Relaxed structures: amorphous SiO2/HfO2 with an oxide layer of 75% Mo and 25% Ra

Each slab has the added oxide between SiO2 below and HfO2 above. Learned potentials melted, quenched and relaxed it. DFT then relaxed only its middle, for up to 12 steps.

A slab (Hf24Mo6O116Ra2Si24), relaxed in r2SCAN:
172
Lattice="10.5 0 0 0 10.5 0 0 0 31" pbc="T T F"
O 3.003 5.303 5.394
O 2.218 7.992 5.427
O 0.328 6.162 5.627
O 0.389 10.054 5.664
O 3.948 2.685 5.948
Si 1.937 6.441 5.932
O 3.007 0.001 5.957
O 8.006 0.011 6.085
Si 4.059 4.326 6.24
O 5.602 4.932 6.174
O 9.13 8.247 6.153
Si 1.809 9.397 6.189
O 8.254 5.712 6.391
Si 9.46 9.825 6.448
Si 9.542 6.713 6.505
Si 3.913 1.186 6.666
O 5.473 0.71 6.822
Si 6.841 5.403 7.171
Si 6.946 0.243 7.328
O 2.064 6.485 7.557
O 3.537 4.511 7.72
O 1.465 8.93 7.752
O 9.767 10.467 7.938
O 6.519 6.773 7.995
O 10.076 6.903 8.031
O 3.166 1.264 8.112
O 7.048 4.171 8.227
O 6.835 9.361 8.198
O 7.665 1.368 8.279
Si 1.074 7.456 8.392
Si 9.141 1.09 8.954
Si 6.793 7.977 9.053
O 10.055 2.446 9.19
Si 3.459 4.168 9.268
Si 3.044 0.51 9.538
O 2.071 3.366 9.498
O 4.857 3.398 9.503
O 3.547 9.467 9.61
Si 6.393 3.818 9.663
O 1.182 7.326 9.974
O 8.096 7.775 10.015
Si 0.575 3.337 10.122
O 3.506 5.469 10.199
O 5.615 8.066 10.155
O 1.591 0.543 10.293
O 8.96 0.375 10.383
O 0.084 4.869 10.357
O 4.041 1.324 10.516
O 6.531 5.181 10.529
O 7.044 2.631 10.581
Si 4.318 8.713 10.848
Si 0.599 6.262 11.069
O 0.702 2.614 11.579
O 3.489 7.598 11.616
Si 8.414 7.669 11.614
Si 1.273 1.112 11.8
Si 3.422 5.937 11.757
O 9.865 6.988 11.806
Si 8.974 0.18 11.975
Si 4.223 0.893 12.049
O 4.673 9.832 12.009
Si 6.427 5.418 12.127
O 1.771 5.951 12.131
Si 6.866 2.434 12.19
O 8.425 9.174 12.28
O 7.388 6.699 12.444
O 0.036 0.296 12.491
O 3.25 4.1 12.517
O 4.918 5.815 12.543
O 8.027 1.36 12.643
O 2.681 1.045 12.685
O 5.426 1.788 12.674
O 6.915 3.967 12.794
Mo 2.677 4.123 14.202
O 1.207 3.212 14.543
O 2.513 5.767 14.831
O 4.255 0.413 15.294
O 3.776 3.294 15.331
O 10.067 9.322 15.335
O 6.614 4.609 15.39
O 9.68 5.225 15.437
O 6.702 9.615 15.876
O 6.555 2.05 16.404
Mo 5.448 0.472 16.484
O 5.969 6.946 16.616
Ra 1.989 1.883 16.667
Ra 3.239 7.117 16.807
Mo 6.521 3.862 16.863
O 8.575 7.384 16.907
Mo 9.918 5.616 17.032
O 0.471 7.179 16.983
Mo 10.055 8.93 16.959
Mo 6.925 8.242 17.134
O 0.773 4.546 17.523
O 5.005 4.496 17.554
O 8.173 4.576 17.584
O 5.13 9.296 17.61
O 0.998 9.82 17.587
O 8.572 9.828 17.599
O 4.537 1.118 17.86
O 6.98 8.213 18.976
O 6.51 3.191 19.257
O 2.877 3.348 19.348
O 9.83 5.852 19.303
O 2.867 8.618 19.317
O 2.976 5.862 19.367
O 9.992 8.53 19.359
O 6.491 0.305 19.546
O 2.743 0.621 19.487
O 9.937 3.351 19.495
Hf 4.481 9.988 19.511
O 9.967 0.574 19.552
O 6.424 5.702 19.571
Hf 1.178 4.49 19.724
Hf 4.681 4.502 19.699
Hf 8.167 4.458 19.792
Hf 1.156 9.779 19.807
Hf 8.306 9.822 19.76
O 4.848 8.347 20.779
Hf 6.439 1.856 20.907
Hf 2.991 7.222 20.877
Hf 6.484 7.153 20.934
Hf 9.945 7.167 20.91
Hf 2.913 1.986 20.974
Hf 9.936 1.965 21.003
O 4.72 3.076 21.12
O 1.201 3.104 21.237
O 8.123 3.051 21.24
O 1.206 8.303 21.215
O 8.183 8.337 21.176
O 4.622 0.572 21.333
O 1.159 5.8 21.308
O 8.207 0.567 21.425
O 4.641 5.833 21.382
O 8.256 5.793 21.39
O 1.178 0.567 21.455
O 2.934 1.707 23.075
O 6.431 1.708 23.071
O 9.932 1.709 23.072
O 2.935 6.955 23.058
O 6.438 6.958 23.057
O 9.941 6.955 23.056
O 2.938 4.425 23.258
O 6.436 4.428 23.25
O 9.936 4.428 23.256
O 2.936 9.68 23.262
O 6.435 9.682 23.266
O 9.938 9.682 23.26
Hf 1.188 5.543 23.538
Hf 4.686 5.544 23.537
Hf 8.187 5.546 23.536
Hf 1.186 0.296 23.554
Hf 4.685 0.297 23.558
Hf 8.187 0.297 23.555
Hf 2.936 8.204 24.646
Hf 6.437 8.206 24.648
Hf 9.938 8.204 24.644
Hf 2.937 2.96 24.656
Hf 6.435 2.964 24.651
Hf 9.934 2.961 24.654
O 1.182 1.662 25.029
O 4.687 1.665 25.032
O 8.184 1.667 25.027
O 1.186 6.907 25.014
O 4.69 6.912 25.009
O 8.189 6.913 25.009
O 1.186 4.105 25.072
O 4.688 4.109 25.072
O 8.183 4.111 25.07
O 1.186 9.349 25.076
O 4.683 9.352 25.081
O 8.189 9.353 25.076

A slab (Hf24Mo6O116Ra2Si24), relaxed in r2SCAN:
172
Lattice="10.5 0 0 0 10.5 0 0 0 30" pbc="T T F"
O 5.545 3.432 5.041
O 0.218 3.483 5.037
O 7.656 1.917 5.11
O 2.867 2.865 5.075
O 0.972 0.906 5.173
O 0.403 8.743 5.23
O 8.999 10.304 5.23
O 10.279 6.094 5.347
O 8.203 4.44 5.446
Si 1.363 2.436 5.564
Si 7.058 3.302 5.658
Si 9.795 4.607 5.797
O 2.228 7.192 5.76
Si 0.024 10.211 5.751
Si 4.264 2.882 5.921
Si 7.805 0.562 5.975
Si 0.621 7.326 5.97
O 6.435 10.212 5.971
O 4.045 9.175 6.22
O 4.459 1.349 6.45
Si 3.308 7.849 6.769
Si 5.028 10.358 6.753
O 4.31 6.599 7.058
O 1.403 2.57 7.185
O 6.815 3.069 7.229
O 4.238 3.925 7.178
O 10.083 4.404 7.409
O 0.079 10.281 7.389
O 8.265 0.832 7.52
O 2.075 5.135 7.59
O 0.199 7.421 7.555
Si 3.682 5.298 7.812
Si 1.043 3.939 7.985
O 2.537 8.238 8.157
O 5.268 10.115 8.332
Si 9.358 0.05 8.441
Si 7.355 3.582 8.683
O 8.837 3.019 8.784
O 7.315 5.215 8.829
Si 1.171 7.644 8.839
O 8.601 9.4 9.267
O 3.834 5.24 9.415
O 0.788 3.445 9.52
O 10.07 0.988 9.578
O 1.435 6.309 9.765
Si 9.93 2.567 9.861
O 0.43 8.595 9.905
Si 4.844 10.155 9.893
O 3.563 0.741 9.99
O 6.744 3.021 10.12
Si 7.429 6.082 10.222
O 4.272 8.691 10.207
O 8.701 7.076 10.262
O 6.03 6.841 10.425
Si 9.378 8.536 10.417
Si 2.708 5.675 10.518
Si 4.79 7.524 11.199
O 5.807 10.481 11.164
O 9.243 2.929 11.28
Si 7.693 3.448 11.419
O 7.678 5.059 11.449
O 3.421 6.731 11.461
O 2.444 4.479 11.578
Mo 2.968 1.157 11.693
O 1.303 1.387 11.791
O 9.377 9.104 11.91
O 3.857 2.592 12.427
O 5.197 7.929 12.678
O 3.393 10.288 12.654
O 7.158 2.953 12.839
Si 3.451 4.135 12.807
O 4.892 4.866 12.998
Hf 5.635 9.779 13.097
O 8.633 0.768 13.238
Si 8.874 9.633 13.381
O 7.376 9.065 13.571
Si 7.533 1.768 13.88
O 6.077 1.055 14.132
O 2.69 4.379 14.216
O 7.257 6.054 14.551
O 9.818 9.315 14.626
Mo 5.694 5.366 14.656
O 3.335 1.829 14.875
O 4.431 9.732 14.966
O 8.218 2.39 15.208
O 4.689 6.486 15.412
Mo 4.382 0.8 15.745
O 0.922 6.138 15.714
O 5.828 3.966 15.843
Mo 1.888 4.736 15.872
Ra 0.393 0.72 16.084
O 0.821 3.423 16.152
O 6.966 9.109 16.435
Ra 9.007 7.148 16.479
O 5.956 1.281 16.683
Hf 7.328 3.024 16.856
O 3.389 0.624 17.249
O 3.028 7.993 17.235
O 8.368 4.601 17.282
O 2.956 4.907 17.294
O 8.323 0.853 17.428
Mo 6.838 10.238 17.702
O 5.377 8.777 18.421
Mo 3.763 8.008 18.734
O 5.564 0.504 18.934
O 7.505 2.767 18.93
O 10.326 6.006 18.888
O 0.04 10.416 18.893
O 2.328 2.824 18.958
O 4.759 6.267 19.002
O 4.809 2.984 19.117
O 10.027 2.865 19.194
Hf 3.571 1.244 19.31
Hf 3.54 4.563 19.307
Hf 8.784 4.755 19.309
O 7.653 6.498 19.341
O 7.739 9.69 19.256
Hf 8.966 1.172 19.497
O 2.962 9.619 19.564
O 2.491 7.065 19.784
Hf 1.038 9.955 20.543
Hf 1.006 2.908 20.573
Hf 6.254 2.853 20.599
Hf 0.796 6.337 20.561
Hf 6.158 6.259 20.555
O 2.106 4.649 20.683
Hf 6.165 10.02 20.653
O 2.176 1.179 20.799
O 7.363 4.509 20.825
O 7.465 1.138 20.924
O 4.855 4.62 21.045
O 0.058 8.198 21.045
O 5.332 8.156 21.048
O 4.849 1.105 21.102
O 10.2 1.07 21.13
O 10.105 4.638 21.1
O 0.888 2.887 22.745
O 6.137 2.886 22.743
O 0.89 6.387 22.746
O 6.139 6.388 22.745
O 0.889 9.886 22.744
O 6.139 9.886 22.746
O 3.61 2.884 22.939
O 8.861 2.884 22.939
O 3.61 6.383 22.94
O 8.861 6.383 22.941
O 3.611 9.882 22.941
O 8.86 9.883 22.94
Hf 4.724 1.133 23.228
Hf 9.974 1.134 23.227
Hf 4.724 4.633 23.228
Hf 9.976 4.633 23.229
Hf 4.725 8.133 23.23
Hf 9.975 8.134 23.229
Hf 2.138 2.882 24.328
Hf 7.388 2.882 24.329
Hf 2.139 6.382 24.331
Hf 7.389 6.382 24.33
Hf 2.139 9.88 24.33
Hf 7.389 9.881 24.329
O 0.843 1.136 24.702
O 6.092 1.137 24.701
O 0.842 4.636 24.703
O 6.093 4.636 24.7
O 0.842 8.137 24.705
O 6.092 8.136 24.704
O 3.284 1.132 24.751
O 8.534 1.131 24.751
O 3.284 4.632 24.754
O 8.534 4.632 24.753
O 3.283 8.13 24.753
O 8.533 8.131 24.752

A slab (Hf24Mo6O116Ra2Si24), relaxed in r2SCAN:
172
Lattice="10.5 0 0 0 10.5 0 0 0 31" pbc="T T F"
O 1.528 5.65 5.432
O 10.086 7.745 5.531
O 2.357 2.89 5.633
O 7.409 8.107 5.62
O 4.692 8.739 5.573
O 2.846 0.21 5.681
O 0.362 1.265 5.707
O 3.949 4.829 6.057
Si 0.961 7.053 6.113
O 2.122 8.178 6.052
O 8.904 10.155 6.101
Si 1.901 1.433 6.195
Si 2.369 4.428 6.187
O 8.444 2.309 6.332
O 6.804 4.389 6.345
Si 8.849 8.543 6.252
Si 3.306 9.261 6.279
Si 5.981 8.136 6.383
Si 9.491 1.085 6.553
Si 5.364 5.053 6.827
O 5.612 6.641 6.866
Si 8.04 3.655 7.156
O 9.398 4.539 7.408
O 1.598 4.3 7.642
O 0.579 6.617 7.631
O 6.166 9.104 7.691
O 1.927 1.31 7.828
O 8.875 8.168 7.827
O 3.611 9.394 7.879
O 9.86 1.13 8.14
Si 0.256 5.11 8.146
O 5.057 4.369 8.257
O 7.438 3.297 8.633
Si 4.966 9.235 8.77
Si 0.757 1.27 8.944
Si 6.141 3.894 9.392
Si 8.953 8.135 9.443
O 5.115 0.045 9.701
O 0.083 5.126 9.714
O 4.686 7.905 9.707
O 0.534 2.551 9.909
O 7.76 7.154 9.906
O 1.062 0.079 9.994
O 10.393 7.642 10.006
O 5.532 2.628 10.121
O 2.318 6.439 10.09
O 8.691 9.579 10.172
O 6.48 5.016 10.497
Si 0.744 6.357 10.532
Si 4.921 1.301 10.686
Si 3.413 7.488 10.653
O 2.586 8.824 10.869
O 3.454 1.678 11.174
Si 7.283 6.258 11.166
Si 1.468 9.816 11.376
Si 10.485 2.505 11.451
O 9.52 1.19 11.61
Si 9.253 10.11 11.602
O 9.611 3.743 11.899
O 5.823 0.925 12.024
O 0.075 9.297 12.027
O 8.521 5.95 12.101
O 0.587 5.994 12.085
O 3.848 6.976 12.12
O 6.361 7.103 12.181
O 1.294 2.528 12.405
O 2.174 0.086 12.596
Si 2.607 1.628 12.591
Si 9.795 5.157 12.689
O 8.091 9.787 12.741
Si 5.073 7.317 13.102
Mo 6.423 10.277 13.262
O 5.163 8.98 13.403
O 3.504 2.054 13.838
O 5.73 3.786 14.142
O 9.854 5.03 14.246
O 4.955 6.68 14.532
O 6.465 0.647 14.665
O 0.97 0.476 14.925
Mo 4.395 3.246 15.027
O 3.443 4.67 15.398
O 9.072 2.657 15.659
Hf 9.252 4.875 16.169
O 8.017 6.419 16.26
Mo 4.33 6.562 16.373
O 9.523 9.004 16.363
O 5.011 2.58 16.529
Mo 1.242 0.709 16.587
O 2.483 1.971 16.771
O 4.665 8.202 16.921
O 10.399 6.325 16.965
O 7.283 0.966 17.082
O 2.648 6.632 17.112
Mo 8.527 2.086 17.264
O 5.295 5.513 17.265
Mo 8.831 7.775 17.342
O 1.848 9.68 17.366
O 7.855 3.868 17.475
O 10.209 1.068 17.576
O 10.341 3.964 17.777
O 7.217 8.531 17.762
Hf 1.221 5.452 18.315
Hf 3.939 2.69 18.412
Hf 2.935 8.423 18.604
O 2.822 4.286 18.746
O 9.598 7.88 18.991
O 4.298 10.021 18.989
O 8.565 2.18 19.273
Hf 8.835 4.245 19.348
O 7.724 5.829 19.308
Hf 5.973 8.902 19.257
O 1.52 7.156 19.362
O 5.536 2.614 19.521
O 4.446 7.412 19.514
O 2.877 1.647 19.645
O 0.071 5.173 20.064
O 6.98 10.434 20.142
Ra 0.09 0.425 20.254
O 2.487 9.082 20.564
O 7.033 7.9 20.676
Hf 6.929 1.977 20.893
Hf 3.691 0.304 21.001
O 7.66 3.902 21.032
Hf 0.08 7.164 21.035
Hf 7.133 5.935 21.194
O 9.491 8.864 21.439
Ra 2.231 3.717 21.549
Hf 3.76 7.583 21.477
O 4.958 9.178 21.542
Hf 7.632 9.435 21.828
O 8.484 0.894 21.914
O 5.32 1.282 21.908
O 5.228 6.194 21.921
O 8.951 6.288 21.934
O 1.908 6.577 21.907
O 2.083 1.008 21.974
O 0.134 2.511 23.584
O 3.635 2.51 23.585
O 7.137 2.513 23.585
O 0.137 7.76 23.583
O 3.636 7.76 23.58
O 7.135 7.762 23.583
O 0.14 5.234 23.779
O 3.638 5.233 23.78
O 7.138 5.235 23.778
O 0.142 10.485 23.781
O 3.638 10.483 23.781
O 7.138 10.485 23.779
Hf 1.89 1.099 24.07
Hf 5.388 1.099 24.07
Hf 8.89 1.098 24.068
Hf 1.888 6.348 24.067
Hf 5.388 6.349 24.066
Hf 8.889 6.349 24.065
Hf 0.138 3.762 25.168
Hf 3.638 3.763 25.17
Hf 7.138 3.763 25.168
Hf 0.139 9.012 25.167
Hf 3.638 9.011 25.167
Hf 7.137 9.013 25.167
O 1.886 2.47 25.54
O 5.388 2.47 25.54
O 8.888 2.466 25.54
O 1.89 7.72 25.537
O 5.386 7.719 25.537
O 8.887 7.717 25.538
O 1.888 4.911 25.597
O 5.389 4.911 25.594
O 8.888 4.908 25.591
O 1.889 10.16 25.599
O 5.388 10.16 25.595
O 8.889 10.157 25.591

A slab (Hf24Mo6O116Ra2Si24), relaxed in r2SCAN:
172
Lattice="10.5 0 0 0 10.5 0 0 0 31" pbc="T T F"
O 2.196 9.582 5.449
O 3.457 1.497 5.588
O 4.907 9.695 5.608
O 2.229 6.995 5.734
O 3.56 4.339 5.831
O 10.252 8.343 5.965
Si 3.481 10.419 6.019
Si 1.383 8.343 6.168
O 7.583 8.795 6.219
Si 3.714 2.834 6.518
Si 2.72 5.62 6.498
O 10.402 2.577 6.729
Si 6.082 9.27 6.684
O 9.355 0.16 6.804
O 1.267 4.969 6.819
Si 9.071 9.065 6.875
O 5.261 2.635 7.038
O 6.335 0.138 7.499
Si 0.986 3.529 7.493
O 7.664 4.968 7.517
O 5.471 8.047 7.548
Si 9.438 1.567 7.585
O 2.467 2.821 7.615
O 7.912 2.169 7.738
O 3.667 6.087 7.744
O 3.37 10.364 7.66
O 1.453 8.596 7.774
Si 6.341 1.71 7.855
O 9.073 8.654 8.464
Si 4.519 7.212 8.557
Si 2.511 9.425 8.678
Si 8.377 5.074 8.845
O 0.241 3.894 8.866
O 10.253 1.353 8.979
O 9.43 6.233 9.205
O 3.45 8.221 9.268
O 5.928 1.865 9.394
Si 9.254 7.742 9.725
O 5.351 6.529 9.751
Si 0.431 2.562 9.911
O 2.024 2.284 10.105
O 1.932 10.04 10.074
O 8.037 4.271 10.195
O 0.116 7.85 10.565
O 7.947 8.194 10.564
Si 5.891 1.478 10.939
O 6.268 10.393 11.099
O 4.381 1.844 11.41
O 10.404 2.833 11.437
Si 5.309 6.466 11.369
Si 2.823 2.133 11.517
Si 7.279 4.069 11.622
Si 6.987 8.997 11.587
O 6.865 2.508 11.741
O 6.022 5.07 11.718
Si 1.927 9.884 11.712
O 5.921 7.843 11.994
O 3.853 6.378 12.05
Si 0.211 7.795 12.177
O 2.163 0.863 12.303
O 3.121 8.927 12.263
O 2.313 3.397 12.403
O 0.534 9.381 12.415
O 9.428 6.964 12.707
Si 0.73 3.299 12.813
O 8.219 4.537 12.84
O 1.474 6.991 12.772
O 7.902 9.426 12.835
Si 3.015 7.442 12.921
O 0.206 4.717 13.342
Si 9.31 5.527 13.471
O 8.209 1.342 14.107
O 0.619 2.313 14.106
O 3.461 7.409 14.503
Mo 7.699 10.284 14.499
O 6.002 10.277 14.722
O 3.563 1.53 14.759
O 9.038 5.851 15.023
Mo 1.911 1.268 15.084
O 8.774 8.62 15.1
O 1.72 10.05 15.091
O 2.667 4.72 15.619
O 0.627 7.311 15.94
Mo 3.426 6.218 16.004
O 7.332 4.278 16.222
Mo 9.453 7.344 16.185
O 8.102 0.117 16.442
O 5.033 5.892 16.409
O 1.734 1.725 16.787
Ra 0.383 4.114 16.893
Ra 3.985 9.68 16.855
O 6.473 8.335 17.101
O 2.717 6.945 17.492
O 9.132 6.109 17.613
O 9.211 8.531 17.704
O 5.835 2.641 17.777
Mo 7.269 3.685 17.784
Mo 7.486 9.592 17.765
O 8.842 2.747 17.934
O 6.083 0.138 18.263
O 6.925 5.04 19.077
O 0.671 5.741 19.349
O 8.308 10.403 19.329
O 3.763 0.444 19.421
Hf 9.507 7.077 19.425
O 7.454 7.983 19.548
O 0.677 8.245 19.538
O 4.145 8.232 19.495
O 0.544 0.509 19.554
O 0.549 3.019 19.565
O 3.829 2.958 19.596
O 4.052 5.708 19.554
Hf 5.476 1.708 19.665
Hf 2.35 6.915 19.771
Hf 9.362 1.683 19.883
O 7.409 2.524 19.896
Hf 5.717 6.863 19.896
Hf 2.19 1.675 19.996
O 9.077 5.473 20.762
O 5.871 0.162 20.986
Hf 0.462 4.439 21.008
Hf 4.037 9.577 21.025
Hf 7.45 4.201 21.077
Hf 3.978 4.341 21.086
Hf 7.629 9.497 21.075
Hf 0.52 9.607 21.067
O 2.231 5.507 21.287
O 2.274 0.24 21.421
O 5.841 5.496 21.367
O 9.322 8.202 21.402
O 9.281 0.305 21.465
O 5.604 2.946 21.494
O 9.311 3.034 21.513
O 2.358 8.197 21.454
O 5.759 8.175 21.518
O 2.213 2.987 21.561
O 0.516 4.111 23.186
O 4.015 4.11 23.188
O 7.517 4.112 23.186
O 0.515 9.359 23.168
O 4.012 9.358 23.168
O 7.514 9.359 23.17
O 0.517 1.588 23.377
O 4.02 1.585 23.376
O 7.519 1.587 23.378
O 0.516 6.833 23.369
O 4.017 6.833 23.371
O 7.516 6.833 23.37
Hf 2.269 2.702 23.673
Hf 5.768 2.702 23.673
Hf 9.267 2.703 23.672
Hf 5.767 7.95 23.652
Hf 9.267 7.949 23.653
Hf 2.267 7.95 23.653
Hf 0.517 0.113 24.756
Hf 4.018 0.111 24.756
Hf 7.518 0.113 24.757
Hf 0.516 5.369 24.766
Hf 4.016 5.37 24.767
Hf 7.516 5.37 24.767
O 2.264 4.077 25.141
O 5.766 4.078 25.141
O 9.265 4.077 25.142
O 2.268 9.325 25.121
O 5.765 9.324 25.12
O 9.27 9.322 25.121
O 2.268 1.263 25.192
O 5.77 1.262 25.195
O 9.268 1.262 25.195
O 2.265 6.519 25.186
O 5.766 6.52 25.188
O 9.266 6.519 25.188

A slab (Hf24Mo6O116Ra2Si24), relaxed in r2SCAN:
172
Lattice="10.5 0 0 0 10.5 0 0 0 31" pbc="T T F"
O 2.8 1.732 5.361
O 3.78 4.45 5.455
O 2.109 9.531 5.594
O 5.702 6.305 5.71
O 2.849 6.98 5.786
Si 3.501 2.99 6.144
Si 4.111 5.93 6.105
O 8.087 7.658 6.18
Si 2.239 0.499 6.292
Si 1.842 8.138 6.435
O 0.204 7.961 6.492
O 4.866 2.257 6.634
O 8.111 5.045 6.582
Si 7.133 6.383 6.582
O 0.777 1.049 6.719
O 9.102 10.183 6.697
Si 9.228 8.556 6.949
O 8.94 2.442 7.007
Si 9.775 1.052 7.306
O 2.535 3.349 7.408
O 3.264 0.193 7.573
Si 8.142 3.76 7.607
O 4.159 5.885 7.729
O 6.579 3.515 7.885
O 2.259 8.384 8.004
Si 5.511 2.351 8.108
O 6.653 6.576 8.124
O 4.837 8.443 8.138
O 8.918 8.432 8.54
Si 3.508 9.333 8.467
Si 5.133 6.892 8.572
O 6.283 1.079 8.754
O 9.939 0.973 8.926
Si 2.794 3.078 8.977
O 8.663 4.085 9.118
O 4.367 2.756 9.177
O 1.929 1.734 9.409
Si 9.426 9.228 9.937
Si 0.616 1.027 10.037
O 3.265 9.578 10.021
O 2.329 4.192 10.071
O 4.983 6.734 10.169
Si 6.711 0.485 10.254
O 0.436 9.915 10.251
O 8.126 10.178 10.293
Si 8.41 4.411 10.665
O 6.952 5.109 10.725
O 5.628 9.923 10.864
O 9.515 5.536 11.024
O 9.689 8.093 11.029
Si 5.557 5.643 11.236
O 6.654 1.738 11.27
O 0.267 1.851 11.372
O 4.505 4.473 11.382
Si 4.108 9.789 11.362
Si 2.944 4.267 11.585
O 8.555 3.269 11.749
Si 9.456 6.838 11.941
O 3.459 0.504 12.164
O 2.865 2.934 12.445
O 3.918 8.522 12.406
O 2.219 5.406 12.499
O 8.027 7.187 12.586
O 5.65 6.204 12.753
Si 0.117 2.213 12.948
Mo 7.472 2.055 12.989
O 10.484 6.547 13.168
Si 2.89 1.553 13.255
O 0.296 3.804 13.319
Si 0.928 5.271 13.473
Si 6.791 6.998 13.535
O 9.239 1.68 13.609
O 6.844 0.617 13.662
O 1.325 1.37 13.673
O 6.763 3.305 13.965
O 6.048 8.399 14.009
Mo 4.04 8.476 14.262
O 3.823 1.505 14.556
O 2.765 9.544 14.819
O 3.661 6.945 14.88
O 7.262 6.51 15.002
O 1.249 5.481 15.107
O 4.89 9.261 15.946
Hf 6.692 8.199 16.099
Hf 3.732 0.504 16.282
Ra 6.608 4.39 16.55
O 10.473 7.479 16.648
Mo 0.453 5.76 16.756
O 3.904 2.528 16.903
O 9.482 4.923 16.853
O 8.158 9.167 16.898
O 1.487 3.873 17.306
O 2.099 0.16 17.354
O 6.083 7.002 17.395
O 4.145 4.93 17.83
O 4.981 0.429 17.916
Mo 3.053 3.586 18.055
Ra 3.744 7.678 18.149
Hf 9.58 8.771 18.12
O 9.849 0.341 18.269
O 1.298 6.169 18.375
O 7.863 2.013 18.479
O 8.894 6.8 18.905
Hf 1.388 0.495 19.143
O 2.98 2.064 19.322
Mo 8.545 0.983 19.628
O 0.68 9.082 19.559
Hf 4.819 0.586 19.797
O 8.591 9.327 19.842
O 2.747 4.449 19.908
O 7.182 4.738 19.894
O 3.025 10.17 20.069
O 10.084 4.602 20.159
O 5.179 8.774 20.17
O 6.822 0.386 20.282
O 10.349 1.459 20.291
Hf 1.332 5.898 20.429
Mo 8.506 5.883 20.37
O 2.747 7.217 20.838
O 5.07 2.353 20.929
O 8.323 2.29 21.147
O 10.221 6.988 21.2
O 7.552 7.161 21.219
Hf 6.791 9.101 21.386
Hf 3.24 3.332 21.513
Hf 10.225 8.945 21.469
Hf 10.322 3.136 21.613
Hf 6.638 3.576 21.588
Hf 3.339 8.908 21.593
O 1.625 2.248 21.768
O 4.985 4.613 22.086
O 1.467 4.739 22.085
O 8.455 4.71 22.098
O 1.486 9.698 22.086
O 8.577 9.934 22.146
O 5.021 10.062 22.143
O 3.253 3.498 23.713
O 6.753 3.497 23.715
O 10.252 3.499 23.716
O 3.253 8.746 23.713
O 6.752 8.747 23.714
O 10.251 8.748 23.712
O 3.253 0.774 23.909
O 6.753 0.775 23.911
O 10.252 0.775 23.91
O 3.253 6.025 23.911
O 6.754 6.024 23.91
O 10.254 6.026 23.907
Hf 1.502 4.912 24.198
Hf 5.003 4.912 24.198
Hf 8.503 4.912 24.198
Hf 1.502 10.162 24.195
Hf 5.003 10.162 24.198
Hf 8.502 10.163 24.198
Hf 3.253 2.248 25.296
Hf 6.753 2.249 25.299
Hf 10.253 2.248 25.299
Hf 3.253 7.498 25.298
Hf 6.754 7.497 25.297
Hf 10.253 7.497 25.296
O 1.502 1.101 25.721
O 5.003 1.102 25.722
O 8.503 1.103 25.723
O 1.506 3.542 25.67
O 4.999 3.543 25.671
O 8.5 3.544 25.672
O 1.502 6.352 25.723
O 5.004 6.352 25.723
O 8.505 6.351 25.723
O 1.501 8.793 25.669
O 5.002 8.792 25.671
O 8.502 8.792 25.671
